Relaxed structures: I41/amd YSi2(001) on Pm-3m TmAu(100)

4 cells of YSi2(001) on 5 of TmAu(100), with [100] along [012]; the film is strained by −0.7% and −0.7% in the plane and +1.1% along its normal. The learned potential PET-MAD placed the film on the substrate, for up to three pairs of terminations. DFT then relaxed up to 6 Å on each side of the interface, with the rest of the substrate held and the rest of the film rigid, and the same atoms of each slab alone.

The strained slab of I41/amd YSi2(001) alone (32 Si and 16 Y atoms), relaxed in r2SCAN+rVV10:
48
Lattice="3.5095 7.0191 0 -7.0191 3.5095 0 0 0 26.88" pbc="T T F"
Si 0.531 1.877 6.903
Si -2.98 3.632 6.903
Si 2.286 5.386 6.903
Si -1.225 7.142 6.903
Y -0.349 4.51 8.003
Y -3.858 6.265 8.005
Y 1.406 8.02 8.003
Y -2.104 9.775 8.005
Si 0.527 1.881 9.175
Si -2.982 3.635 9.175
Si 2.281 5.39 9.175
Si -1.227 7.144 9.175
Si 1.412 3.632 10.471
Si -2.096 5.386 10.471
Si 3.167 7.141 10.471
Si -0.342 8.896 10.471
Y -1.219 2.756 11.685
Y -4.729 4.51 11.684
Y 0.536 6.265 11.685
Y -2.974 8.02 11.684
Si 1.413 3.632 12.796
Si -2.097 5.387 12.796
Si 3.167 7.142 12.796
Si -0.342 8.897 12.796
Si -0.34 4.516 14.075
Si -3.849 6.271 14.075
Si 1.415 8.025 14.075
Si -2.095 9.78 14.075
Y 0.537 1.883 15.194
Y -2.973 3.638 15.194
Y 2.291 5.392 15.194
Y -1.218 7.147 15.194
Si -0.338 4.512 16.392
Si -3.848 6.266 16.392
Si 1.417 8.021 16.392
Si -2.093 9.776 16.392
Si -1.225 2.761 17.658
Si -4.734 4.516 17.658
Si 0.53 6.271 17.658
Si -2.98 8.025 17.658
Y 1.411 3.635 18.847
Y -2.099 5.389 18.847
Y 3.166 7.144 18.847
Y -0.344 8.899 18.847
Si -1.224 2.753 19.95
Si -4.733 4.508 19.95
Si 0.531 6.263 19.95
Si -2.979 8.018 19.95

The interface (20 Au, 32 Si, 20 Tm and 16 Y atoms), relaxed in r2SCAN+rVV10:
88
Lattice="3.5095 7.0191 0 -7.0191 3.5095 0 0 0 40.32" pbc="T T F"
Tm 0 0.005 6.621
Tm -3.51 3.515 6.621
Tm 0 3.515 6.621
Tm -3.51 7.024 6.621
Tm 0 7.024 6.621
Au -1.757 1.76 8.275
Au -5.267 5.27 8.275
Au -1.757 5.27 8.275
Au 1.752 5.27 8.275
Au -1.757 8.779 8.275
Tm 0.001 0.002 10.193
Tm -3.508 3.511 10.193
Tm 0.001 3.511 10.193
Tm -3.508 7.021 10.193
Tm 0.001 7.021 10.193
Au -1.755 1.755 12.014
Au -5.264 5.264 12.014
Au -1.755 5.264 12.014
Au 1.755 5.264 12.014
Au -1.755 8.774 12.014
Tm 0 0 13.769
Tm -3.51 3.51 13.769
Tm 0 3.51 13.769
Tm -3.51 7.019 13.769
Tm 0 7.019 13.769
Au -1.723 8.835 15.419
Au 1.686 5.143 15.498
Au -5.261 5.267 15.505
Au -1.768 1.979 15.672
Au -1.723 5.065 15.655
Tm -0.014 7.06 17.083
Tm -3.467 7.071 17.211
Tm -3.526 10.444 17.166
Tm 0.099 3.393 17.607
Tm -3.57 3.68 17.678
Au -1.731 1.54 18.84
Au -1.623 5.443 18.922
Au -1.637 8.656 18.893
Au 1.556 5.563 18.957
Si -5.898 4.238 19.613
Au -4.646 6.35 19.619
Si -0.088 7.012 20.256
Si -1.853 3.443 20.44
Si -3.589 8.537 20.519
Y -1.02 0.656 21.708
Y -4.423 2.45 21.755
Y 0.741 4.266 21.801
Si -5.393 5.067 21.844
Y -2.669 5.975 21.865
Si -0.092 6.862 22.672
Si -1.829 3.324 22.803
Si -3.586 8.619 22.912
Si -6.117 3.573 23.901
Si -4.546 6.703 24.034
Si -2.722 1.543 24.061
Si -0.937 5.123 24.077
Y -0.113 2.446 25.342
Y -3.579 4.169 25.329
Y 1.673 5.956 25.297
Y -1.836 7.715 25.298
Si -2.718 1.557 26.425
Si -6.228 3.312 26.425
Si -0.964 5.067 26.425
Si -4.473 6.822 26.425
Si -0.961 0.686 27.705
Si -4.471 2.441 27.705
Si 0.794 4.196 27.705
Si -2.716 5.95 27.705
Y -1.839 3.317 28.824
Y -5.349 5.072 28.824
Y -0.085 6.827 28.824
Y -3.594 8.581 28.824
Si -0.959 0.682 30.022
Si -4.469 2.436 30.022
Si 0.795 4.191 30.022
Si -2.714 5.946 30.022
Si -0.092 2.441 31.288
Si -3.601 4.195 31.288
Si 1.663 5.95 31.288
Si -1.846 7.705 31.288
Y -2.72 1.559 32.477
Y -6.23 3.314 32.477
Y -0.965 5.069 32.477
Y -4.475 6.824 32.477
Si -0.09 2.433 33.58
Si -3.6 4.188 33.58
Si 1.665 5.942 33.58
Si -1.845 7.697 33.58
